Relaxed structures from a DFT study of an O vacancy holding one H in amorphous In-Ga-Zn oxide (In:Ga:Zn = 1:4:1)

They can include metastable forms and reference structures, such as a clean host or a free molecule. Learned potentials proposed many of the starting structures, and made any amorphous part.

A periodic cell (Ga48HIn12O101Zn12, charge +1), relaxed in r2SCAN:
174
Lattice="12.821 0 0 0 12.821 0 0 0 12.821" pbc="T T T"
O 8.266 12.617 0.013
O 10.845 1.559 0.236
O 6.033 4.948 0.177
Ga 4.453 1.274 0.314
O 11.854 11.349 0.251
O 0.279 7.802 0.501
O 10.406 8.887 0.47
In 3.634 11.18 0.484
Ga 12.661 1.586 0.631
O 6.247 1.836 0.587
O 8.751 3.789 0.556
O 1.396 4.872 0.603
O 10.664 6.175 0.83
In 4.581 6.417 0.776
O 2.791 7.432 0.829
Zn 7.712 7.418 0.887
Ga 6.92 3.54 0.975
O 7.69 9.368 1.213
O 3.401 2.76 1.275
O 1.691 10.392 1.253
Ga 7.376 0.464 1.447
Ga 11.545 7.721 1.523
O 0.684 0.236 1.553
O 3.787 0.142 1.694
Ga 9.525 5.046 1.732
Ga 9.379 9.815 1.715
Ga 1.456 8.622 1.808
Ga 0.082 11.257 1.848
O 5.966 7.553 1.892
Zn 10.059 2.173 1.974
O 12.8 2.883 2.052
O 4.521 10.156 2.13
H 9.705 11.279 2.148
Ga 0.538 4.676 2.237
Ga 6.188 9.398 2.305
O 8.3 1.681 2.434
O 8.304 6.232 2.44
O 12.408 9.239 2.444
Zn 2.278 1.062 2.453
O 6.494 12.355 2.735
O 6.633 3.824 2.783
O 4.281 5.524 2.812
O 12.463 6.246 2.765
O 10.352 3.918 2.884
Zn 3.52 3.707 3.014
Zn 6.307 5.721 3.026
O 9.987 8.638 3.129
O 10.981 0.997 3.22
Zn 4.987 0.617 3.498
Ga 12.482 1.935 3.632
O 1.74 4.461 3.594
O 1.782 8.02 3.574
O 12.174 11.451 3.642
Ga 7.547 2.583 3.846
Ga 3.846 10.377 3.854
O 3.622 1.954 3.981
Ga 11.362 9.669 4.02
O 6.891 9.971 3.966
O 1.178 1.027 4.168
In 3.336 6.795 4.177
In 8.779 7.193 4.239
O 2.09 10.885 4.197
Ga 7.104 11.807 4.437
Ga 10.543 12.457 4.405
Ga 12.2 6.71 4.505
O 4.338 8.676 4.504
O 6.399 1.502 4.744
Ga 10.334 4.158 4.736
O 6.617 6.614 4.701
O 4.697 11.795 4.728
O 10.466 6.071 4.755
O 8.746 12.618 4.821
O 12.059 3.115 5.014
Ga 0.8 12.181 4.999
O 8.626 3.436 5.056
O 12.178 8.414 5.161
In 1.297 9.286 5.286
Zn 1.105 4.295 5.401
O 10.489 10.584 5.449
In 6.237 8.678 5.518
Ga 2.85 1.55 5.619
O 11.723 0.277 5.774
O 8.313 8.376 5.822
O 2.697 5.776 5.902
O 0.069 5.968 6.15
Zn 5.788 2.427 6.323
Ga 6.189 5.767 6.317
O 0.36 10.903 6.324
O 1.978 0.09 6.404
O 5.116 4.278 6.358
O 2.279 3.119 6.469
O 6.747 11.943 6.477
Ga 11.547 2.032 6.595
Ga 4.841 12.011 6.573
O 4.396 1.059 6.735
O 10.484 4.268 6.661
O 2.447 8.337 6.723
In 8.364 0.405 6.922
O 7.806 5.283 6.931
O 5.139 9.949 6.935
O 9.794 1.87 7.044
O 5.382 7.275 7.029
In 9.806 9.014 7.038
Ga 11.421 11.496 7.006
Ga 8.763 3.493 7.059
Ga 3.477 4.473 7.195
Ga 11.317 5.759 7.261
Ga 1.548 6.781 7.281
Ga 4.093 8.486 7.55
O 7.284 2.296 7.621
O 10.032 6.97 7.831
O 9.722 11.923 7.811
O 12.654 2.608 7.886
Ga 1.312 12.372 8.032
O 11.338 9.911 8.137
O 12.334 12.608 8.302
Zn 1.717 2.567 8.394
O 2.569 5.673 8.4
O 0.42 7.79 8.445
O 8.297 9.633 8.397
Ga 8.595 5.906 8.472
In 6.414 10.696 8.532
O 4.546 11.875 8.599
Zn 4.281 1.098 8.746
O 3.683 3.272 8.749
O 12.14 5.287 8.806
Ga 0.139 9.534 8.916
O 1.575 10.728 8.859
O 8.773 4.108 8.975
O 2.264 0.765 9.204
O 3.851 8.81 9.318
Ga 7.272 2.96 9.471
Ga 12.098 3.601 9.488
Ga 9.242 11.245 9.495
O 7.556 12.112 9.552
O 7.643 6.858 9.702
Ga 11.547 0.495 9.795
O 5.678 1.799 9.916
O 11.053 2.213 10.046
O 1.08 3.543 10.024
Zn 12.447 6.796 9.956
Ga 8.061 8.619 9.985
In 3.293 10.831 10.033
Ga 2.122 5.048 10.081
O 6.162 4.354 10.232
O 6.43 9.435 10.268
Ga 4.556 3.308 10.435
O 10.316 12.253 10.62
O 9.344 9.742 10.739
Ga 4.919 8.569 10.838
O 12.529 9.86 10.79
O 8.088 2.061 10.872
O 1.301 6.46 10.9
O 10.95 7.449 10.918
O 0.091 0.23 11.01
Ga 1.873 0.954 11.085
In 6.861 0.361 11.234
O 10.828 4.585 11.214
Ga 6.706 5.79 11.302
O 3.386 4.549 11.395
Ga 10.923 9.185 11.541
O 3.527 1.958 11.567
In 9.798 2.869 11.619
O 5.33 7.028 11.655
O 3.936 9.816 11.744
Ga 0.336 11.366 11.73
O 2.21 11.903 11.653
Ga 10.114 6.116 11.86
O 8.28 6.448 12.157
O 5.106 12.529 12.22
O 1.123 2.186 12.324
Zn 10.197 12.466 12.566
Ga 2.448 3.441 12.656
Ga 1.454 6.578 12.683

A periodic cell (Ga48HIn12O101Zn12, charge +1), relaxed in HSE06:
174
Lattice="12.821 0 0 0 12.821 0 0 0 12.821" pbc="T T T"
O 8.261 12.632 0.025
O 10.846 1.575 0.233
O 6.018 4.969 0.197
Ga 4.458 1.268 0.315
O 11.873 11.368 0.251
O 0.291 7.784 0.507
O 10.422 8.911 0.458
In 3.638 11.18 0.481
Ga 12.662 1.6 0.628
O 6.238 1.853 0.61
O 8.732 3.805 0.562
O 1.406 4.862 0.611
In 4.589 6.446 0.794
O 2.795 7.427 0.818
O 10.63 6.205 0.851
Zn 7.711 7.425 0.905
Ga 6.909 3.557 0.985
O 7.699 9.375 1.228
O 3.396 2.755 1.275
O 1.701 10.392 1.265
Ga 7.371 0.482 1.454
Ga 11.55 7.731 1.51
O 0.686 0.255 1.552
O 3.783 0.134 1.677
Ga 9.51 5.049 1.74
Ga 9.391 9.818 1.712
Ga 1.455 8.622 1.808
Ga 0.099 11.276 1.838
O 5.964 7.572 1.9
Zn 10.061 2.171 1.987
O 12.777 2.885 2.052
O 4.531 10.169 2.133
H 9.717 11.285 2.149
Ga 0.54 4.668 2.239
Ga 6.196 9.413 2.308
O 8.297 1.694 2.44
O 12.411 9.223 2.433
Zn 2.287 1.063 2.453
O 8.3 6.241 2.457
O 6.505 12.371 2.748
O 6.634 3.839 2.791
O 4.275 5.548 2.829
O 12.474 6.231 2.773
O 10.334 3.923 2.888
Zn 3.517 3.713 3.01
Zn 6.304 5.735 3.044
O 9.992 8.647 3.126
O 10.987 0.975 3.215
Zn 4.996 0.62 3.521
Ga 12.48 1.922 3.627
O 1.732 4.426 3.592
O 1.808 8.033 3.568
O 12.195 11.439 3.63
Ga 7.545 2.598 3.847
Ga 3.859 10.377 3.858
O 3.612 1.944 3.983
Ga 11.377 9.666 4.008
O 6.877 9.978 3.975
O 1.17 1.017 4.165
In 3.345 6.816 4.189
In 8.793 7.204 4.236
O 2.107 10.879 4.217
Ga 7.116 11.806 4.438
Ga 10.552 12.439 4.402
Ga 12.195 6.707 4.502
O 4.347 8.68 4.517
O 6.396 1.527 4.747
Ga 10.327 4.156 4.737
O 10.465 6.073 4.75
O 6.631 6.623 4.718
O 4.697 11.793 4.738
O 8.755 12.606 4.823
O 12.039 3.099 5.005
Ga 0.809 12.175 4.996
O 8.624 3.436 5.062
O 12.205 8.414 5.137
In 1.307 9.287 5.283
Zn 1.117 4.305 5.402
O 10.504 10.586 5.432
In 6.247 8.678 5.521
Ga 2.852 1.547 5.623
O 11.717 0.265 5.77
O 8.325 8.398 5.797
O 2.694 5.788 5.896
O 0.063 5.972 6.154
Zn 5.793 2.429 6.339
Ga 6.19 5.774 6.325
O 0.368 10.902 6.318
O 1.962 0.104 6.408
O 5.115 4.289 6.37
O 2.289 3.121 6.466
O 6.757 11.959 6.475
Ga 11.543 2.018 6.572
Ga 4.861 12.015 6.575
O 4.395 1.053 6.739
O 10.477 4.272 6.654
O 2.445 8.341 6.727
In 8.383 0.403 6.904
O 7.795 5.277 6.945
O 5.162 9.95 6.94
O 9.796 1.869 7.036
O 5.38 7.284 7.023
In 9.787 9.017 7.045
Ga 11.422 11.487 6.997
Ga 8.762 3.49 7.061
Ga 3.476 4.476 7.194
Ga 11.309 5.758 7.259
Ga 1.546 6.785 7.283
Ga 4.097 8.497 7.542
O 7.295 2.286 7.628
O 10.02 6.968 7.813
O 9.715 11.91 7.809
O 12.658 2.582 7.86
Ga 1.299 12.366 8.028
O 11.344 9.892 8.103
O 12.323 12.595 8.303
Zn 1.731 2.552 8.382
O 2.556 5.662 8.391
O 8.276 9.629 8.382
Ga 8.595 5.899 8.473
O 0.423 7.779 8.462
In 6.41 10.698 8.543
O 4.543 11.86 8.598
O 3.69 3.273 8.747
Zn 4.283 1.083 8.753
O 12.099 5.269 8.812
Ga 0.13 9.524 8.91
O 1.563 10.723 8.857
O 8.766 4.103 8.968
O 2.262 0.754 9.202
O 3.853 8.814 9.311
Ga 12.113 3.568 9.435
Ga 7.277 2.955 9.477
Ga 9.234 11.255 9.5
O 7.546 12.093 9.578
O 7.656 6.854 9.705
Ga 11.544 0.498 9.793
O 5.681 1.797 9.919
O 11.059 2.219 10.05
O 1.079 3.534 9.992
Zn 12.442 6.765 9.968
Ga 8.051 8.617 9.966
In 3.278 10.818 10.021
Ga 2.123 5.032 10.073
O 6.168 4.343 10.259
O 6.424 9.425 10.256
Ga 4.558 3.299 10.43
O 10.314 12.259 10.618
O 9.347 9.731 10.704
Ga 4.914 8.574 10.835
O 12.512 9.864 10.778
O 8.095 2.058 10.875
O 1.297 6.426 10.909
O 10.946 7.438 10.928
O 0.095 0.227 10.992
Ga 1.876 0.943 11.085
In 6.871 0.361 11.243
O 10.783 4.597 11.25
Ga 6.689 5.793 11.318
O 3.377 4.52 11.382
Ga 10.913 9.175 11.522
O 3.528 1.939 11.57
In 9.795 2.878 11.62
O 2.202 11.891 11.64
O 5.314 7.033 11.656
O 3.946 9.838 11.729
Ga 0.326 11.368 11.712
Ga 10.086 6.127 11.879
O 8.256 6.465 12.163
O 5.133 12.535 12.233
O 1.122 2.184 12.312
Zn 10.199 12.487 12.566
Ga 2.45 3.429 12.655
Ga 1.461 6.562 12.687

A periodic cell (Ga48HIn12O101Zn12, net moment 1 μB), relaxed in r2SCAN:
174
Lattice="12.821 0 0 0 12.821 0 0 0 12.821" pbc="T T T"
O 6.066 4.946 0.122
Ga 4.441 1.259 0.289
O 10.9 1.582 0.263
O 11.874 11.426 0.345
O 10.481 8.913 0.433
O 6.23 1.862 0.5
O 0.281 7.793 0.545
In 3.627 11.195 0.464
O 8.749 3.755 0.576
O 1.43 4.893 0.607
Ga 12.703 1.615 0.672
In 4.549 6.318 0.655
O 10.633 6.179 0.829
O 2.815 7.42 0.85
Ga 6.911 3.533 0.939
Zn 7.775 7.266 0.902
O 3.432 2.789 1.278
O 1.673 10.41 1.254
Ga 7.38 0.517 1.351
O 3.734 0.138 1.6
O 0.728 0.3 1.624
O 6.001 7.548 1.649
Ga 11.53 7.725 1.562
Ga 9.103 9.346 1.579
Ga 9.564 4.989 1.733
Ga 1.417 8.662 1.836
O 8.575 11.024 1.82
Ga 0.133 11.323 1.919
Zn 10.069 2.113 1.986
O 0.106 2.914 2.1
O 4.395 10.212 2.172
Ga 0.619 4.703 2.26
Zn 2.371 1.075 2.502
O 8.3 1.674 2.458
O 8.237 6.061 2.463
O 12.387 9.264 2.465
O 6.427 12.469 2.638
Ga 5.613 8.964 2.684
O 6.478 3.691 2.756
O 4.333 5.546 2.754
O 12.494 6.239 2.774
O 10.433 3.872 2.855
Zn 3.665 3.675 3.011
O 9.989 8.389 3.028
Zn 6.304 5.592 3.069
O 11.071 0.98 3.193
H 10.326 10.959 3.157
Ga 7.728 11.395 3.426
Ga 12.553 1.924 3.64
O 1.873 4.616 3.615
O 1.789 8.076 3.596
O 6.948 9.716 3.749
Zn 5.257 0.643 3.813
Ga 7.572 2.622 3.848
O 12.475 11.504 3.761
Ga 11.212 9.724 3.93
Ga 3.803 10.499 3.913
O 3.799 1.974 4.032
In 3.17 6.652 4.094
O 1.302 1.123 4.223
Ga 10.642 12.323 4.244
In 8.731 7.09 4.267
O 4.508 8.659 4.26
O 2.1 10.888 4.331
Ga 12.172 6.747 4.491
O 8.78 12.362 4.607
Ga 10.378 4.154 4.704
O 10.473 6.051 4.725
O 6.585 6.638 4.657
O 4.626 11.867 4.811
O 8.571 3.693 4.94
O 6.646 1.546 4.986
O 12.111 3.135 4.998
O 12.095 8.452 5.104
Ga 0.833 12.239 5.083
In 1.163 9.338 5.32
Zn 1.075 4.305 5.395
Ga 2.861 1.592 5.615
In 6.309 8.78 5.601
O 10.561 10.507 5.604
O 11.722 0.267 5.732
O 8.343 8.396 5.787
O 2.686 5.812 5.932
O 0.066 6.01 6.136
Ga 6.15 5.827 6.303
Zn 5.766 2.5 6.435
O 5.075 4.342 6.366
O 1.975 0.16 6.452
O 2.252 3.153 6.47
O 0.393 10.961 6.49
In 8.302 0.383 6.553
Ga 11.505 2.006 6.567
O 10.483 4.277 6.63
O 2.459 8.376 6.648
Ga 4.864 12.064 6.62
O 9.686 1.905 6.661
O 4.382 1.128 6.767
O 7.792 5.387 6.889
O 5.109 9.986 6.912
O 6.674 12.059 6.927
Ga 8.73 3.567 6.971
O 5.381 7.349 7.009
In 9.834 9.049 7.04
Ga 11.37 11.559 7.047
Ga 3.435 4.506 7.222
Ga 11.321 5.761 7.243
Ga 1.552 6.841 7.267
Ga 4.072 8.545 7.544
O 7.295 2.461 7.626
O 10.057 7.012 7.78
O 9.67 12.081 7.791
O 12.553 2.666 7.87
Ga 1.276 12.343 8.028
O 11.261 10.01 8.287
O 12.312 12.696 8.301
Zn 1.617 2.568 8.375
O 2.534 5.73 8.412
Ga 8.614 5.974 8.426
O 0.403 7.862 8.408
O 8.291 9.683 8.367
In 6.405 10.819 8.615
O 4.454 11.879 8.653
Zn 4.216 1.093 8.776
O 3.601 3.342 8.775
O 12.104 5.316 8.81
O 8.833 4.201 8.919
Ga 0.095 9.592 8.951
O 1.532 10.76 8.954
O 2.21 0.803 9.206
O 3.78 8.807 9.311
Ga 7.294 3.079 9.41
Ga 12.011 3.641 9.537
Ga 9.258 11.292 9.465
O 7.645 6.896 9.668
Ga 11.543 0.49 9.833
O 7.583 12.05 9.774
O 5.646 1.852 9.865
Zn 12.486 6.833 9.921
Ga 8.034 8.667 9.933
O 10.987 2.195 10.025
O 1.02 3.566 10.012
O 6.128 4.425 10.139
Ga 2.105 5.039 10.075
In 3.269 10.839 10.076
O 6.379 9.417 10.231
Ga 4.551 3.338 10.41
O 9.312 9.729 10.74
O 10.377 12.181 10.651
O 8.031 2.228 10.849
Ga 4.875 8.556 10.805
O 1.305 6.47 10.906
O 10.958 7.413 10.888
O 12.532 9.851 10.854
O 0.085 0.24 11.047
Ga 1.857 0.966 11.088
In 6.837 0.498 11.204
O 10.871 4.516 11.233
Ga 6.727 5.82 11.213
O 3.386 4.579 11.407
Ga 10.896 9.161 11.482
O 3.514 1.986 11.558
O 5.306 6.995 11.574
In 9.792 2.802 11.663
O 2.193 11.917 11.675
Ga 10.154 6.068 11.835
O 3.911 9.783 11.762
Ga 0.313 11.377 11.788
O 8.309 6.377 12.11
O 5.102 12.541 12.158
O 1.122 2.217 12.32
Zn 10.198 12.409 12.623
O 8.353 0.14 12.708
Ga 2.463 3.443 12.661
Ga 1.461 6.601 12.69

A periodic cell (Ga48HIn12O101Zn12, net moment 1 μB), relaxed in HSE06:
174
Lattice="12.821 0 0 0 12.821 0 0 0 12.821" pbc="T T T"
O 6.059 4.972 0.141
Ga 4.445 1.251 0.275
O 10.895 1.6 0.264
O 11.888 11.438 0.338
O 10.491 8.918 0.429
O 6.217 1.889 0.519
In 3.634 11.191 0.454
O 8.735 3.77 0.585
O 1.435 4.882 0.616
O 0.296 7.772 0.558
Ga 12.698 1.632 0.67
In 4.567 6.354 0.667
O 10.618 6.195 0.846
O 2.822 7.407 0.832
Zn 7.775 7.272 0.913
Ga 6.901 3.554 0.951
O 3.42 2.778 1.274
O 1.678 10.413 1.256
Ga 7.365 0.546 1.351
O 3.711 0.132 1.561
O 0.714 0.321 1.629
Ga 11.537 7.73 1.558
Ga 9.141 9.37 1.597
Ga 9.554 4.996 1.741
O 6 7.57 1.661
Ga 1.417 8.668 1.831
O 8.595 11.037 1.818
Ga 0.144 11.338 1.906
Zn 10.064 2.119 1.997
O 0.091 2.92 2.106
O 4.405 10.231 2.168
Ga 0.615 4.699 2.261
Zn 2.374 1.074 2.492
O 8.29 1.694 2.462
O 8.241 6.076 2.477
O 12.394 9.256 2.455
O 6.44 12.484 2.644
Ga 5.619 8.988 2.693
O 6.475 3.711 2.767
O 4.327 5.547 2.755
O 12.501 6.23 2.791
O 10.419 3.882 2.863
Zn 3.698 3.659 2.994
O 10.005 8.401 3.036
Zn 6.301 5.615 3.08
O 11.07 0.974 3.188
H 10.331 10.957 3.159
Ga 7.739 11.401 3.413
Ga 12.552 1.91 3.635
O 1.867 4.619 3.62
O 1.83 8.087 3.579
O 6.967 9.727 3.744
O 12.487 11.495 3.748
Zn 5.274 0.641 3.844
Ga 7.565 2.637 3.852
Ga 11.246 9.725 3.934
Ga 3.821 10.507 3.915
O 3.789 1.962 4.029
In 3.089 6.571 4.059
O 1.296 1.113 4.22
Ga 10.646 12.319 4.236
In 8.734 7.117 4.264
O 4.532 8.708 4.268
O 2.117 10.885 4.34
Ga 12.155 6.745 4.499
O 8.787 12.349 4.614
Ga 10.364 4.16 4.707
O 10.458 6.06 4.727
O 6.601 6.646 4.668
O 4.627 11.871 4.828
O 6.642 1.567 4.99
O 12.097 3.12 4.994
O 8.572 3.682 4.952
O 12.148 8.454 5.083
Ga 0.844 12.227 5.073
In 1.2 9.334 5.317
Zn 1.052 4.289 5.406
Ga 2.863 1.585 5.616
In 6.306 8.783 5.59
O 10.572 10.481 5.603
O 11.705 0.254 5.726
O 8.336 8.408 5.782
O 2.665 5.818 5.934
O 0.049 6.006 6.142
Ga 6.147 5.835 6.304
O 5.066 4.356 6.365
O 1.964 0.166 6.45
In 8.325 0.358 6.549
Zn 5.767 2.505 6.453
O 2.255 3.15 6.464
O 0.401 10.959 6.473
Ga 11.49 1.99 6.551
O 10.474 4.276 6.625
Ga 4.877 12.068 6.63
O 9.675 1.896 6.68
O 2.452 8.38 6.672
O 4.378 1.125 6.772
O 7.774 5.38 6.905
O 5.133 9.99 6.92
Ga 8.723 3.566 6.979
O 5.383 7.359 7
In 9.814 9.056 7.043
Ga 11.379 11.538 7.036
O 6.678 12.09 6.959
Ga 3.429 4.506 7.216
Ga 11.306 5.758 7.244
Ga 1.546 6.841 7.275
Ga 4.082 8.553 7.537
O 7.289 2.48 7.642
O 12.548 2.642 7.849
O 10.043 7.013 7.764
O 9.673 12.054 7.785
Ga 1.266 12.337 8.021
O 11.272 9.99 8.263
O 12.305 12.684 8.295
Zn 1.624 2.553 8.362
O 2.522 5.718 8.406
Ga 8.607 5.974 8.425
O 0.405 7.845 8.43
O 8.284 9.684 8.364
In 6.408 10.825 8.62
O 4.453 11.865 8.658
Zn 4.22 1.078 8.787
O 3.607 3.347 8.77
O 12.065 5.299 8.815
O 8.831 4.207 8.918
Ga 0.092 9.577 8.949
O 1.522 10.752 8.942
O 2.206 0.792 9.201
O 3.79 8.81 9.304
Ga 7.301 3.087 9.421
Ga 12.023 3.611 9.493
Ga 9.257 11.292 9.468
O 7.655 6.899 9.674
Ga 11.542 0.49 9.826
O 7.584 12.036 9.786
O 5.645 1.851 9.877
Zn 12.482 6.8 9.933
Ga 8.031 8.67 9.924
O 10.998 2.195 10.036
O 1.017 3.557 9.982
Ga 2.108 5.02 10.067
In 3.253 10.825 10.059
O 6.136 4.418 10.168
O 6.381 9.417 10.221
Ga 4.551 3.333 10.402
O 10.375 12.188 10.646
O 9.323 9.72 10.718
O 8.044 2.221 10.846
Ga 4.879 8.565 10.799
O 12.524 9.85 10.847
O 1.302 6.435 10.914
O 10.961 7.404 10.903
O 0.089 0.233 11.028
Ga 1.858 0.954 11.084
In 6.852 0.496 11.201
Ga 6.721 5.828 11.224
O 10.841 4.523 11.261
O 3.377 4.548 11.394
Ga 10.896 9.15 11.476
O 3.508 1.966 11.556
O 5.304 7.008 11.574
In 9.791 2.814 11.663
O 3.922 9.804 11.742
O 2.188 11.903 11.657
Ga 0.307 11.377 11.771
Ga 10.139 6.074 11.852
O 8.298 6.391 12.114
O 5.139 12.549 12.17
O 1.116 2.213 12.31
Zn 10.194 12.428 12.617
O 8.34 0.148 12.718
Ga 2.46 3.431 12.659
Ga 1.468 6.583 12.691

A periodic cell (Ga48HIn12O101Zn12, charge -1), relaxed in r2SCAN:
174
Lattice="12.821 0 0 0 12.821 0 0 0 12.821" pbc="T T T"
O 5.998 4.962 0.123
Ga 4.382 1.31 0.346
O 10.837 1.489 0.27
O 12.015 11.333 0.272
O 10.32 8.835 0.389
In 3.647 11.205 0.484
O 6.128 1.961 0.639
O 8.741 3.779 0.577
O 1.331 4.864 0.601
O 0.181 7.785 0.588
Ga 12.651 1.528 0.684
In 4.527 6.399 0.718
Ga 9.165 10.351 0.746
O 10.674 6.159 0.824
O 2.735 7.411 0.8
Zn 7.822 7.452 0.855
Ga 6.899 3.617 0.973
O 7.588 9.385 0.99
O 3.332 2.769 1.281
O 1.77 10.375 1.265
Ga 7.288 0.627 1.383
Ga 11.382 7.821 1.606
O 3.81 0.134 1.718
O 0.716 0.251 1.665
Ga 9.534 5.05 1.732
O 5.966 7.501 1.804
Ga 1.428 8.623 1.808
Ga 0.151 11.237 1.879
Zn 10.033 2.164 1.982
O 12.764 2.884 2.052
O 4.516 10.151 2.117
Ga 6.152 9.329 2.171
Ga 0.528 4.661 2.264
O 8.307 6.249 2.418
O 12.466 9.358 2.449
Zn 2.342 1.042 2.538
O 8.265 1.72 2.478
O 6.579 12.331 2.634
O 6.613 3.897 2.782
O 4.248 5.533 2.791
O 12.458 6.184 2.824
H 9.187 11.027 2.783
O 10.33 3.921 2.899
Zn 3.538 3.683 3.031
Zn 6.284 5.796 2.992
O 10.28 8.312 3.176
O 10.983 1.054 3.253
Ga 12.507 1.96 3.645
O 1.745 4.373 3.597
O 1.789 8.023 3.563
Ga 7.877 11.444 3.643
Zn 5.173 0.541 3.681
O 12.137 11.491 3.685
O 6.912 9.841 3.807
Ga 3.827 10.411 3.833
Ga 7.525 2.672 3.858
O 3.679 1.922 3.996
Ga 11.353 9.649 4.01
O 1.191 1.065 4.229
In 3.346 6.82 4.168
In 8.799 7.195 4.228
O 2.04 10.905 4.154
Ga 10.597 12.489 4.408
Ga 12.136 6.742 4.507
O 4.325 8.71 4.494
Ga 10.343 4.153 4.749
O 6.591 6.654 4.682
O 6.433 1.602 4.816
O 4.559 11.825 4.77
O 8.784 12.572 4.814
O 10.448 6.045 4.878
O 12.058 3.129 5.031
Ga 0.787 12.197 5.03
O 8.605 3.524 5.056
O 12.226 8.428 5.189
In 1.304 9.308 5.268
Zn 1.084 4.321 5.396
In 6.229 8.747 5.495
O 10.481 10.525 5.474
Ga 2.833 1.56 5.62
O 11.719 0.3 5.809
O 8.299 8.426 5.771
O 2.681 5.802 5.887
O 0.057 5.97 6.157
Ga 6.166 5.814 6.3
O 0.349 10.908 6.346
O 1.964 0.1 6.427
Zn 5.74 2.476 6.374
O 5.08 4.333 6.38
O 2.247 3.136 6.474
Ga 11.501 2.072 6.629
Ga 4.859 12.036 6.571
O 10.491 4.216 6.694
O 2.446 8.363 6.713
In 8.308 0.403 6.816
O 4.364 1.095 6.753
O 7.789 5.342 6.908
O 5.126 9.982 6.93
O 6.668 12.051 6.89
O 9.721 1.87 6.969
Ga 8.73 3.527 7.047
O 5.375 7.321 7.014
In 9.783 9.044 7.025
Ga 11.393 11.509 7.022
Ga 3.433 4.501 7.202
Ga 11.29 5.754 7.234
Ga 1.526 6.81 7.246
Ga 4.09 8.531 7.541
O 7.247 2.405 7.631
O 10.023 6.999 7.795
O 9.692 11.961 7.809
O 12.586 2.616 7.95
Ga 1.296 12.39 8.049
O 11.307 9.932 8.163
O 12.317 12.606 8.311
Zn 1.645 2.611 8.415
O 2.512 5.705 8.397
Ga 8.584 5.961 8.446
O 0.408 7.816 8.412
O 8.278 9.657 8.381
In 6.398 10.783 8.581
O 4.468 11.882 8.659
Zn 4.228 1.089 8.751
O 3.602 3.331 8.768
O 12.074 5.29 8.806
Ga 0.125 9.556 8.891
O 1.555 10.745 8.875
O 8.774 4.182 8.957
O 2.225 0.814 9.201
O 3.815 8.803 9.315
Ga 7.236 3.074 9.432
Ga 9.242 11.27 9.506
Ga 12.005 3.641 9.588
O 7.617 6.885 9.686
O 7.567 12.081 9.71
Ga 11.536 0.484 9.811
O 5.612 1.856 9.883
Zn 12.453 6.811 9.899
Ga 8.042 8.645 9.949
In 3.277 10.825 10.049
O 10.989 2.183 10.057
O 1.014 3.588 10.066
Ga 2.083 5.078 10.087
O 6.09 4.429 10.169
O 6.41 9.441 10.256
Ga 4.506 3.348 10.429
O 10.334 12.231 10.646
O 9.356 9.708 10.719
Ga 4.904 8.576 10.82
O 12.549 9.814 10.775
O 7.994 2.216 10.855
O 1.261 6.49 10.916
O 10.932 7.381 10.864
O 0.109 0.198 10.973
Ga 1.855 0.956 11.086
In 6.779 0.481 11.186
O 10.845 4.492 11.238
Ga 6.699 5.817 11.271
O 3.34 4.58 11.414
Ga 10.95 9.11 11.498
O 3.475 1.998 11.569
O 5.302 7.028 11.617
O 2.227 11.913 11.648
In 9.762 2.772 11.673
Ga 0.369 11.338 11.709
O 3.946 9.818 11.753
Ga 10.144 6.055 11.856
O 8.299 6.384 12.133
O 5.061 12.6 12.219
O 1.073 2.155 12.338
Zn 10.121 12.34 12.622
O 8.188 0.18 12.726
Ga 2.379 3.441 12.653
Ga 1.342 6.579 12.71
